Relaxed structures from a DFT study of these cases:
- a full inhibitor layer of butylphosphonic acid (bound by BuPO3H2 + OH* → PC4H10O3* + H2O) on Cu2O(100) with 5.6 bridging OH per nm² (a model of copper's native oxide)
- an inhibitor layer of butylphosphonic acid (bound by BuPO3H2 + OH* → PC4H10O3* + H2O) on Cu2O(100) with 5.6 bridging OH per nm² (a model of copper's native oxide)

They can include metastable forms and reference structures, such as a clean host or a free molecule. Learned potentials proposed many of the starting structures, and made any amorphous part.

A slab (Cu64H16O40), relaxed in r2SCAN+rVV10 with the first 56 atoms held:
120
Lattice="11.9648 0 0 0 11.9648 0 0 0 30" pbc="T T F"
H 2.984 0.804 6.008
H 8.967 0.816 6.012
H 5.975 3.802 6.002
H 11.955 3.81 6.005
H 2.991 6.791 6.003
H 8.97 6.787 6
H 5.982 9.79 6.003
H 11.963 9.783 6.015
O 5.976 2.989 6.521
O 11.957 2.994 6.521
O 2.989 5.976 6.522
O 8.971 5.975 6.521
O 5.98 8.975 6.521
O 11.962 8.967 6.53
O 2.984 11.954 6.526
O 8.966 11.963 6.525
Cu 1.565 0.014 7.71
Cu 4.402 0.014 7.711
Cu 7.549 0.019 7.712
Cu 10.384 0.017 7.71
Cu 1.411 3.013 7.706
Cu 4.558 3.011 7.706
Cu 7.394 3.013 7.707
Cu 10.54 3.014 7.707
Cu 1.57 6.001 7.707
Cu 4.406 5.999 7.709
Cu 7.552 5.999 7.706
Cu 10.388 6.001 7.708
Cu 1.416 8.988 7.714
Cu 4.563 8.997 7.707
Cu 7.397 8.995 7.708
Cu 10.542 8.988 7.713
O 5.975 0.001 8.656
O 2.984 2.989 8.651
O 8.967 2.991 8.653
O 5.98 5.982 8.652
O 11.962 5.983 8.652
O 2.992 8.972 8.655
O 8.968 8.971 8.656
O 11.957 11.963 8.655
Cu 2.983 1.487 9.713
Cu 5.978 1.505 9.71
Cu 8.969 1.488 9.714
Cu 11.959 1.503 9.708
Cu 2.985 4.491 9.708
Cu 5.98 4.481 9.716
Cu 8.97 4.493 9.71
Cu 11.96 4.482 9.714
Cu 2.989 7.469 9.715
Cu 5.978 7.486 9.708
Cu 8.969 7.469 9.718
Cu 11.961 7.485 9.71
Cu 2.986 10.476 9.71
Cu 5.977 10.463 9.717
Cu 8.969 10.476 9.71
Cu 11.958 10.46 9.715
O 0.001 2.99 10.788
O 5.976 2.991 10.791
O 2.987 5.977 10.789
O 8.966 5.978 10.793
O 5.983 8.97 10.79
O 11.96 8.97 10.792
O 2.985 11.962 10.79
O 8.975 11.962 10.79
Cu 1.492 2.988 11.864
Cu 4.488 2.986 11.869
Cu 7.473 2.985 11.86
Cu 10.477 2.985 11.864
Cu 1.498 5.977 11.867
Cu 4.478 5.979 11.865
Cu 7.477 5.979 11.87
Cu 10.46 5.978 11.864
Cu 1.489 8.969 11.863
Cu 4.494 8.968 11.868
Cu 7.474 8.971 11.867
Cu 10.472 8.971 11.872
Cu 1.499 11.958 11.871
Cu 4.48 11.956 11.861
Cu 7.486 11.957 11.867
Cu 10.466 11.96 11.867
O 2.989 2.987 12.933
O 8.975 2.983 12.922
O 5.976 5.983 12.931
O 11.961 5.979 12.926
O 2.991 8.969 12.925
O 8.973 8.974 12.934
O 0 11.957 12.933
O 5.982 11.952 12.922
Cu 3.019 1.413 13.877
Cu 8.985 1.412 13.874
Cu 0.006 1.568 13.874
Cu 5.996 1.563 13.863
Cu 0.008 4.405 13.871
Cu 6.002 4.407 13.872
Cu 3 4.561 13.877
Cu 8.969 4.556 13.869
Cu 2.995 7.398 13.873
Cu 8.971 7.398 13.875
Cu 0.013 7.55 13.875
Cu 5.997 7.557 13.877
Cu 0.011 10.384 13.878
Cu 5.995 10.384 13.876
Cu 3.02 10.54 13.874
Cu 8.983 10.547 13.881
O 5.971 2.981 15.049
O 8.95 0 15.068
O 11.939 2.988 15.057
O 2.964 5.981 15.06
O 8.932 5.975 15.054
O 5.966 8.971 15.067
O 11.947 8.966 15.062
O 2.998 11.958 15.06
H 9.756 0 15.599
H 0.78 2.988 15.587
H 6.778 2.973 15.58
H 3.77 5.986 15.591
H 9.733 5.973 15.592
H 0.79 8.966 15.59
H 6.777 8.972 15.592
H 3.81 11.956 15.582

A slab (C28Cu64H79O54P7), relaxed in r2SCAN+rVV10 with the first 56 atoms held:
232
Lattice="11.9648 0 0 0 11.9648 0 0 0 30" pbc="T T F"
H 2.984 0.804 6.008
H 8.967 0.816 6.012
H 5.975 3.802 6.002
H 11.955 3.81 6.005
H 2.991 6.791 6.003
H 8.97 6.787 6
H 5.982 9.79 6.003
H 11.963 9.783 6.015
O 5.976 2.989 6.521
O 11.957 2.994 6.521
O 2.989 5.976 6.522
O 8.971 5.975 6.521
O 5.98 8.975 6.521
O 11.962 8.967 6.53
O 2.984 11.954 6.526
O 8.966 11.963 6.525
Cu 1.565 0.014 7.71
Cu 4.402 0.014 7.711
Cu 7.549 0.019 7.712
Cu 10.384 0.017 7.71
Cu 1.411 3.013 7.706
Cu 4.558 3.011 7.706
Cu 7.394 3.013 7.707
Cu 10.54 3.014 7.707
Cu 1.57 6.001 7.707
Cu 4.406 5.999 7.709
Cu 7.552 5.999 7.706
Cu 10.388 6.001 7.708
Cu 1.416 8.988 7.714
Cu 4.563 8.997 7.707
Cu 7.397 8.995 7.708
Cu 10.542 8.988 7.713
O 5.975 0.001 8.656
O 2.984 2.989 8.651
O 8.967 2.991 8.653
O 5.98 5.982 8.652
O 11.962 5.983 8.652
O 2.992 8.972 8.655
O 8.968 8.971 8.656
O 11.957 11.963 8.655
Cu 2.983 1.487 9.713
Cu 5.978 1.505 9.71
Cu 8.969 1.488 9.714
Cu 11.959 1.503 9.708
Cu 2.985 4.491 9.708
Cu 5.98 4.481 9.716
Cu 8.97 4.493 9.71
Cu 11.96 4.482 9.714
Cu 2.989 7.469 9.715
Cu 5.978 7.486 9.708
Cu 8.969 7.469 9.718
Cu 11.961 7.485 9.71
Cu 2.986 10.476 9.71
Cu 5.977 10.463 9.717
Cu 8.969 10.476 9.71
Cu 11.958 10.46 9.715
O 0.067 2.992 10.788
O 5.981 2.99 10.785
O 2.977 5.98 10.782
O 8.908 5.977 10.789
O 6.014 8.967 10.791
O 11.902 8.974 10.792
O 2.949 11.961 10.792
O 8.998 11.958 10.791
Cu 10.531 2.938 11.845
Cu 1.452 6.011 11.816
Cu 1.467 0.017 11.887
Cu 10.444 0.024 11.935
Cu 7.46 2.905 11.872
Cu 1.542 2.968 11.903
Cu 4.536 2.951 11.909
Cu 4.438 5.945 11.9
Cu 7.458 5.919 11.919
Cu 10.38 5.944 11.887
Cu 4.516 8.94 11.852
Cu 7.459 8.908 11.932
Cu 10.445 8.943 11.915
Cu 1.423 8.96 11.875
Cu 4.444 11.886 11.861
Cu 7.513 11.896 11.874
O 9.007 2.825 12.844
O 2.982 8.92 12.846
O 11.918 5.994 12.87
O 5.976 11.819 12.865
O 11.956 0.086 12.969
O 3.055 2.952 12.973
O 5.942 5.871 12.951
O 8.96 8.849 12.983
Cu 2.815 4.718 13.571
Cu 5.859 1.498 13.747
Cu 8.887 4.482 13.689
Cu 2.813 10.537 13.737
Cu 2.938 1.317 13.819
Cu 0.245 4.42 13.849
Cu 5.839 7.534 13.761
Cu 11.848 7.617 13.802
Cu 8.888 10.516 13.81
Cu 8.9 1.272 13.874
Cu 5.875 4.291 13.935
Cu 2.836 7.384 13.876
Cu 5.96 10.269 13.906
Cu 0.258 1.61 14.019
Cu 8.948 7.251 13.97
Cu 11.914 10.478 13.976
O 0.661 3.074 15.135
O 2.581 5.954 15.089
O 2.818 11.877 15.094
O 5.845 2.818 15.155
O 8.984 5.717 15.15
O 5.85 8.829 15.164
O 11.865 8.984 15.166
O 8.887 11.847 15.186
O 8.31 2.74 15.651
O 11.48 5.81 15.681
O 5.29 11.796 15.656
O 11.392 11.905 15.745
H 11.925 3.163 15.802
O 8.306 8.552 15.815
O 2.336 8.79 15.775
O 4.955 5.46 15.863
H 2.179 3.71 16.061
H 9.301 3.419 16.231
P 3.497 5.469 16.243
P 10.101 5.484 16.21
P 3.886 11.73 16.227
P 6.927 2.652 16.262
P 6.878 8.531 16.305
P 0.918 8.8 16.337
P 10.009 11.7 16.281
H 6.149 0.604 16.392
H 5.862 6.511 16.424
H 0.179 6.722 16.44
H 3.137 9.644 16.419
H 9.22 9.601 16.402
O 2.959 4.019 16.59
O 10.111 3.983 16.633
O 6.493 7.147 16.922
O 9.765 10.285 16.922
O 6.697 1.292 16.968
O 3.666 10.395 16.967
H 3.946 1.984 17.054
O 0.558 7.482 17.06
H 7.032 4.822 17.22
H 9.963 1.843 17.346
H 7.045 10.662 17.288
H 1.101 10.959 17.344
C 3.577 1.035 17.448
H 3.563 7.48 17.41
H 9.934 7.487 17.424
H 2.488 1.137 17.528
C 6.727 3.839 17.583
C 6.676 9.697 17.646
C 9.717 0.833 17.668
C 9.724 6.444 17.672
C 3.297 6.463 17.718
C 0.766 9.977 17.678
H 5.655 3.897 17.787
H 5.606 9.808 17.832
H 8.652 0.808 17.902
H 8.647 6.38 17.853
H 11.664 10.051 17.882
H 2.238 6.489 17.973
H 11.613 0.485 18.648
H 8.567 3.411 18.638
H 11.581 5.865 18.628
H 5.188 5.961 18.643
H 5.266 0.528 18.698
H 8.472 9.114 18.709
H 2.57 9.394 18.736
C 4.196 0.72 18.813
C 7.495 3.452 18.85
C 10.549 0.486 18.903
C 10.53 6.008 18.898
C 4.138 6.053 18.926
C 7.414 9.289 18.923
C 1.503 9.506 18.938
H 7.2 2.445 19.162
H 1.129 8.52 19.229
H 10.305 11.438 19.243
H 3.755 11.766 19.212
H 10.167 5.039 19.252
H 3.811 5.075 19.297
H 7.004 8.346 19.301
H 4.428 2.776 19.379
H 10.747 8.014 19.618
H 4.333 8.065 19.632
H 7.664 11.317 19.583
H 10.53 2.486 19.676
H 7.487 5.445 19.658
C 4.005 1.86 19.805
H 1.603 11.482 19.786
H 2.934 2.055 19.938
C 10.297 1.476 20.034
C 7.232 4.43 19.988
C 10.451 7.037 20.019
C 4.014 7.096 20.034
C 7.298 10.368 19.995
C 1.316 10.472 20.101
H 6.159 4.444 20.2
H 6.239 10.53 20.233
H 9.228 1.479 20.274
H 9.409 7.145 20.344
H 2.958 7.215 20.298
H 0.254 10.529 20.357
H 0.416 6.593 20.895
H 5.731 1.393 21.028
H 9.133 9.886 21.043
H 0.209 1.207 21.091
C 4.658 1.567 21.149
H 9.073 4.088 21.089
H 5.892 6.735 21.06
H 3.19 10.038 21.106
C 11.335 6.677 21.204
C 11.1 1.181 21.292
C 7.994 4.092 21.261
C 4.823 6.775 21.282
C 8.07 10.022 21.26
C 2.12 10.069 21.329
H 4.23 0.67 21.605
H 7.717 3.102 21.632
H 11.042 5.717 21.637
H 10.863 0.19 21.687
H 4.537 5.808 21.704
H 1.83 9.074 21.678
H 7.704 9.091 21.702
H 4.531 2.394 21.85
H 11.278 7.43 21.993
H 7.98 10.807 22.013
H 10.889 1.91 22.077
H 7.784 4.815 22.052
H 4.671 7.533 22.053
H 1.968 10.768 22.154
